Relaxed structures from a DFT study of the aqueous cleavage of the Zn-O bond of Zn(OH)(H2O)2-OIn(OH)2(H2O) (a cluster model of an oxide of In, Ga, Zn or Sn, such as IGZO or ITO) by HF with H3O⁺; 3 further explicit waters, its parts already together

They can include metastable forms and fragments. Learned potentials proposed many of the starting structures.

The reactants' complex (1 F, 19 H, 1 In, 11 O and 1 Zn atoms, charge +1, singlet), relaxed in B3LYP-D4 in a continuum of water:
33
pbc="F F F"
O 3.654 -1.7 0.816
In 1.772 -0.979 0.452
O 0.359 -2.254 -0.685
O 2.584 -0.467 -1.654
O 0.912 0.946 0.317
Zn -0.899 1.225 1.013
O 0.77 -1.361 2.308
O -1.591 3.02 0.494
O -0.645 0.669 2.919
F 0.855 1.334 -2.352
O -0.963 -0.502 -2.223
O -0.722 3.387 -1.935
O -1.448 -2.435 1.335
O -2.165 -0.103 0.164
H 3.683 -2.065 1.713
H -0.355 -2.55 -0.067
H 2.624 -1.23 -2.253
H 1.976 0.201 -2.082
H -1.452 0.406 3.389
H -1.253 3.243 -0.438
H -1.318 3.75 1.073
H -0.113 -1.687 -1.359
H -0.059 -0.173 2.828
H -1.918 -3.133 1.814
H -0.303 0.234 -2.371
H 0.922 1.23 -0.626
H -1.376 -0.693 -3.078
H -0.087 2.646 -2.132
H -0.218 4.205 -2.067
H 1.358 -1.78 2.954
H -0.67 -2.151 1.894
H -1.862 -0.25 -0.772
H -2.054 -0.983 0.611

The products' complex (1 F, 19 H, 1 In, 11 O and 1 Zn atoms, charge +1, singlet), relaxed in B3LYP-D4 in a continuum of water:
33
pbc="F F F"
O 3.413 0.252 -1.473
In 2.444 -1.571 -1.302
O 3.496 -3.318 -1.382
O 1.54 -1.535 0.674
O 0.732 -1.52 -2.458
Zn 0.095 1.601 -0.467
O 1.784 2.181 -1.336
O -0.897 0.222 -1.485
O -1.114 3.174 -0.214
F 0.617 0.831 1.242
O -1.709 0.373 2.417
O -2.958 2.635 1.558
O -0.556 -3.123 0.614
O -2.418 -1.146 0.282
H 4.148 0.33 -0.844
H 4.398 -3.168 -1.059
H 1.206 -0.629 0.929
H 0.744 -2.152 0.71
H 2.481 1.415 -1.4
H -0.269 -0.466 -1.906
H -1.519 -0.287 -0.9
H -1.835 3.032 0.482
H -0.663 4.002 0.017
H -0.778 0.524 2.12
H -1.662 0.026 3.32
H -2.3 -0.628 1.118
H -0.733 -3.604 1.436
H -2.572 1.839 2
H -3.049 3.302 2.255
H -1.316 -2.501 0.504
H 1.68 2.546 -2.229
H 0.944 -1.365 -3.391
H -3.372 -1.272 0.167

An intermediate (1 F, 19 H, 1 In, 11 O and 1 Zn atoms, charge +1, singlet), relaxed in B3LYP-D4 in a continuum of water:
33
pbc="F F F"
O 0.425 1.767 1.463
In -0.156 -0.056 0.563
O 0.535 -1.257 2.368
O -0.704 -2.121 -0.201
O 1.805 -0.407 -0.341
Zn 2.589 1.123 -1.322
O -0.956 0.807 -1.225
O 2.509 2.47 0.193
O 1.057 1.708 -2.538
F 4.246 1.017 -2.2
O -4.108 -0.91 0.031
O 3.155 -1.025 1.925
O -2.387 -1.23 -2.071
O -2.145 -0.122 1.623
H 0.614 1.637 2.404
H 0.204 -0.899 3.207
H -1.351 -2.024 -0.949
H -1.135 -2.682 0.465
H 1.079 1.329 -3.43
H 2.441 3.397 -0.084
H 1.667 2.258 0.762
H 1.532 -1.198 2.407
H 0.198 1.366 -2.088
H -1.875 -0.378 -1.921
H -4.498 -1.753 0.311
H 1.795 -1.215 -0.877
H -3.631 -1.107 -0.81
H 2.822 -0.747 1.033
H 3.571 -0.235 2.302
H -1.551 1.54 -1.002
H -2.439 -1.382 -3.026
H -2.911 -0.418 1.042
H -2.395 0.745 1.983
